Relaxed structures: P42/nmc HfO2(100) on P-3m1 La2O3(0001)

4 cells of HfO2(100) on 5 of La2O3(0001), with [010] along [1-100]; the film is strained by −4.7% and −4.8% in the plane and +4.0% along its normal. The learned potential PET-MAD placed the film on the substrate, for up to three pairs of terminations. DFT then relaxed up to 6 Å on each side of the interface, with the rest of the substrate held and the rest of the film rigid, and the same atoms of each slab alone.

The interface (44 Hf, 30 La and 133 O atoms), relaxed in r2SCAN+rVV10:
207
Lattice="0 6.7967 0 -9.8102 -3.3984 0 0 0 50.4" pbc="T T F"
O -5.888 -1.136 6.544
O -7.849 2.262 6.544
O -3.925 2.262 6.544
O -0.001 2.262 6.544
O -1.963 5.66 6.544
La -7.851 -2.271 7.172
La -5.889 1.127 7.172
La -1.965 1.127 7.172
La -3.927 4.525 7.172
La -0.003 4.525 7.172
O -9.808 -3.392 8.707
O -7.846 0.007 8.707
O -3.921 0.007 8.707
O -5.883 3.405 8.707
O -1.959 3.405 8.707
La -5.889 -1.135 10.201
La -7.851 2.263 10.201
La -3.927 2.263 10.201
La -0.003 2.263 10.201
La -1.965 5.662 10.201
O -7.846 -2.265 10.874
O -9.808 1.134 10.874
O -5.884 1.134 10.874
O -1.96 1.134 10.874
O -3.922 4.532 10.874
O -5.886 -1.133 12.64
O -7.848 2.266 12.64
O -3.924 2.266 12.64
O 0 2.266 12.64
O -1.962 5.664 12.64
La -7.848 -2.266 13.298
La -5.886 1.133 13.298
La -1.962 1.133 13.298
La -3.924 4.531 13.298
La 0 4.531 13.298
O -7.848 0 14.789
O -3.924 0 14.789
O 0 0 14.789
O -5.886 3.398 14.789
O -1.962 3.398 14.789
La -5.886 -1.133 16.28
La -7.848 2.266 16.28
La -3.924 2.266 16.28
La 0 2.266 16.28
La -1.962 5.664 16.28
O -7.848 -2.266 16.938
O -5.886 1.133 16.938
O -1.962 1.133 16.938
O -3.924 4.531 16.938
O 0 4.531 16.938
O -7.883 2.24 18.642
O -9.768 -1.164 18.653
O -3.943 2.285 18.685
O -1.988 5.727 18.86
O -5.865 -1.145 19.015
La -7.878 -2.353 19.396
La -5.91 1.222 19.406
La -1.943 1.272 19.419
La -3.851 4.451 19.427
La -0.013 4.462 19.378
O -1.738 3.351 20.61
O -6.338 3.105 20.912
O -9.688 -3.327 21.045
O -8.008 0.023 21.07
O -4.034 0.475 21.142
O -4.01 4.449 21.968
La -5.855 -0.985 22.112
La -2.092 5.853 22.102
La -8.039 2.333 22.484
La -9.622 -1.055 22.649
La -4.104 2.328 22.79
O -1.835 1.234 23.044
O -7.394 -2.302 23.242
O -6.195 1.022 23.24
O -0.55 4.452 23.204
O -2.719 -0.922 24.328
O -7.854 2.527 25.004
O -0.416 2.477 25.045
O -5.34 2.786 25.02
O -2.907 2.754 24.967
Hf -1.775 0.894 25.124
Hf -1.561 4.353 25.082
O -5.329 -0.841 25.152
O -7.849 -0.621 25.199
Hf -6.766 4.353 25.236
Hf -6.589 0.947 25.291
O -0.463 6.156 25.291
O -3.149 0.828 26.603
Hf -4.135 2.725 26.743
O -3.027 4.509 26.785
O -7.981 -2.497 26.906
Hf -9.112 -0.749 26.914
Hf -4.339 -0.771 27.01
O -5.527 1.058 27.038
Hf -9.159 2.647 26.954
O -0.644 4.266 26.957
O -7.951 1.011 27.085
O -0.707 1.047 27.095
O -5.568 4.28 27.07
O -2.841 2.64 28.601
O -7.757 -0.771 28.806
O -2.876 -0.702 28.807
Hf -1.719 4.358 28.828
O -0.358 6.02 28.834
O -5.266 -0.719 28.862
Hf -6.645 1 28.865
Hf -1.687 0.975 28.888
O -7.781 2.698 28.905
O -5.226 2.654 28.91
O -0.342 2.713 28.916
Hf -6.61 4.332 28.901
O -7.996 -2.428 30.717
Hf -9.116 -0.729 30.712
Hf -4.21 -0.73 30.712
O -7.996 0.971 30.717
O -5.608 0.97 30.712
O -3.091 0.971 30.717
O -0.703 0.97 30.712
Hf -9.116 2.669 30.712
Hf -4.21 2.669 30.712
O -5.608 4.369 30.712
O -3.091 4.369 30.717
O -0.703 4.369 30.712
O -7.748 -0.735 32.57
O -5.232 -0.736 32.566
O -2.842 -0.735 32.57
Hf -6.629 0.965 32.566
Hf -1.724 0.965 32.566
O -7.748 2.663 32.57
O -5.232 2.662 32.566
O -2.842 2.663 32.57
O -0.327 2.662 32.566
Hf -6.629 4.363 32.566
Hf -1.724 4.363 32.566
O -0.327 6.061 32.566
O -7.996 -2.428 34.425
Hf -9.116 -0.729 34.42
Hf -4.21 -0.73 34.42
O -7.996 0.971 34.425
O -5.608 0.97 34.42
O -3.091 0.971 34.425
O -0.703 0.97 34.42
Hf -9.116 2.669 34.42
Hf -4.21 2.669 34.42
O -5.608 4.369 34.42
O -3.091 4.369 34.425
O -0.703 4.369 34.42
O -7.748 -0.735 36.278
O -5.232 -0.736 36.274
O -2.842 -0.735 36.278
Hf -6.629 0.965 36.274
Hf -1.724 0.965 36.274
O -7.748 2.663 36.278
O -5.232 2.662 36.274
O -2.842 2.663 36.278
O -0.327 2.662 36.274
Hf -6.629 4.363 36.274
Hf -1.724 4.363 36.274
O -0.327 6.061 36.274
O -7.996 -2.428 38.133
Hf -9.116 -0.729 38.128
Hf -4.21 -0.73 38.128
O -7.996 0.971 38.133
O -5.608 0.97 38.128
O -3.091 0.971 38.133
O -0.703 0.97 38.128
Hf -9.116 2.669 38.128
Hf -4.21 2.669 38.128
O -5.608 4.369 38.128
O -3.091 4.369 38.133
O -0.703 4.369 38.128
O -7.736 -0.73 39.923
O -2.831 -0.73 39.923
Hf -6.673 0.969 39.879
Hf -1.768 0.969 39.879
O -7.736 2.668 39.923
O -2.831 2.668 39.923
Hf -6.673 4.368 39.879
Hf -1.768 4.368 39.879
O -5.226 -0.73 40.036
O -5.226 2.668 40.036
O -0.321 2.668 40.036
O -0.321 6.067 40.036
O -8.33 -2.429 41.92
O -8.33 0.969 41.92
O -5.907 0.968 41.863
O -3.425 0.969 41.92
O -1.002 0.968 41.863
O -5.907 4.367 41.863
O -3.425 4.367 41.92
O -1.002 4.367 41.863
Hf -9.499 -0.731 42.13
Hf -4.593 -0.731 42.13
Hf -9.499 2.668 42.13
Hf -4.593 2.668 42.13
Hf -7.077 -2.427 43.52
Hf -7.077 0.972 43.52
Hf -2.172 0.972 43.52
Hf -2.172 4.37 43.52
O -5.814 -0.727 43.779
O -5.814 2.671 43.779
O -0.909 2.671 43.779
O -0.909 6.07 43.779
O -8.235 -0.728 43.873
O -3.329 -0.728 43.873
O -8.235 2.67 43.873
O -3.329 2.67 43.873

The strained slab of P42/nmc HfO2(100) alone (44 Hf and 88 O atoms), relaxed in r2SCAN+rVV10:
132
Lattice="0 6.7967 0 -9.8102 -3.3984 0 0 0 32" pbc="T T F"
O -8.24 -0.726 6.564
O -5.815 -0.726 6.644
O -3.334 -0.726 6.564
O -8.239 2.672 6.564
O -5.816 2.672 6.645
O -3.335 2.672 6.564
O -0.91 2.672 6.645
O -0.91 6.07 6.645
Hf -7.078 -2.425 6.902
Hf -7.078 0.973 6.902
Hf -2.173 0.973 6.902
Hf -2.173 4.371 6.902
Hf -9.492 -0.726 8.294
Hf -4.587 -0.726 8.293
Hf -9.492 2.672 8.294
Hf -4.587 2.672 8.294
O -8.321 -2.426 8.513
O -8.321 0.973 8.513
O -3.416 0.973 8.513
O -3.416 4.371 8.513
O -5.902 0.973 8.554
O -0.997 0.973 8.554
O -5.902 4.371 8.554
O -0.997 4.371 8.554
O -5.218 -0.726 10.387
O -5.219 2.672 10.387
O -0.314 2.672 10.387
O -0.313 6.07 10.387
O -7.728 -0.726 10.498
O -2.823 -0.726 10.498
Hf -6.666 0.973 10.534
Hf -1.761 0.973 10.534
O -7.728 2.672 10.498
O -2.823 2.672 10.498
Hf -6.666 4.371 10.534
Hf -1.761 4.371 10.534
O -7.989 -2.425 12.297
Hf -9.108 -0.726 12.293
Hf -4.203 -0.726 12.293
O -7.989 0.974 12.297
O -5.6 0.973 12.293
O -3.084 0.974 12.297
O -0.695 0.973 12.293
Hf -9.108 2.672 12.293
Hf -4.203 2.672 12.293
O -5.6 4.372 12.293
O -3.084 4.372 12.297
O -0.695 4.372 12.293
O -5.224 -0.733 14.147
Hf -6.621 0.968 14.146
Hf -1.716 0.968 14.146
O -5.224 2.665 14.147
O -0.319 2.665 14.147
Hf -6.621 4.366 14.146
Hf -1.716 4.366 14.146
O -0.319 6.064 14.147
O -7.74 -0.732 14.15
O -2.835 -0.732 14.15
O -7.74 2.666 14.15
O -2.835 2.666 14.15
O -7.989 -2.425 16.005
Hf -9.108 -0.726 16
Hf -4.203 -0.726 16
O -7.989 0.974 16.005
O -5.6 0.973 16
O -3.084 0.974 16.005
O -0.695 0.973 16
Hf -9.108 2.672 16
Hf -4.203 2.672 16
O -5.6 4.372 16
O -3.084 4.372 16.005
O -0.695 4.372 16
O -7.74 -0.732 17.858
O -5.224 -0.733 17.855
O -2.835 -0.732 17.858
Hf -6.621 0.968 17.854
Hf -1.716 0.968 17.854
O -7.74 2.666 17.858
O -5.224 2.665 17.855
O -2.835 2.666 17.858
O -0.319 2.665 17.855
Hf -6.621 4.366 17.854
Hf -1.716 4.366 17.854
O -0.319 6.064 17.855
O -7.989 -2.425 19.713
Hf -9.108 -0.726 19.708
Hf -4.203 -0.726 19.708
O -7.989 0.974 19.713
O -5.6 0.973 19.708
O -3.084 0.974 19.713
O -0.695 0.973 19.708
Hf -9.108 2.672 19.708
Hf -4.203 2.672 19.708
O -5.6 4.372 19.708
O -3.084 4.372 19.713
O -0.695 4.372 19.708
O -7.728 -0.727 21.504
O -2.823 -0.727 21.504
Hf -6.666 0.972 21.459
Hf -1.76 0.972 21.459
O -7.728 2.671 21.504
O -2.823 2.671 21.504
Hf -6.666 4.371 21.459
Hf -1.76 4.371 21.459
O -5.219 -0.727 21.616
O -5.219 2.672 21.616
O -0.314 2.672 21.616
O -0.314 6.07 21.616
O -5.899 0.972 23.443
O -0.994 0.972 23.443
O -5.899 4.37 23.443
O -0.994 4.37 23.443
O -8.322 -2.426 23.501
O -8.322 0.972 23.501
O -3.417 0.972 23.501
O -3.417 4.37 23.501
Hf -9.491 -0.728 23.71
Hf -4.586 -0.728 23.71
Hf -9.491 2.671 23.71
Hf -4.586 2.671 23.71
Hf -7.07 -2.424 25.101
Hf -7.07 0.975 25.101
Hf -2.165 0.975 25.101
Hf -2.165 4.373 25.101
O -5.807 -0.724 25.359
O -5.807 2.674 25.359
O -0.902 2.674 25.359
O -0.902 6.073 25.359
O -8.227 -0.725 25.454
O -3.322 -0.725 25.454
O -8.227 2.674 25.454
O -3.322 2.674 25.454
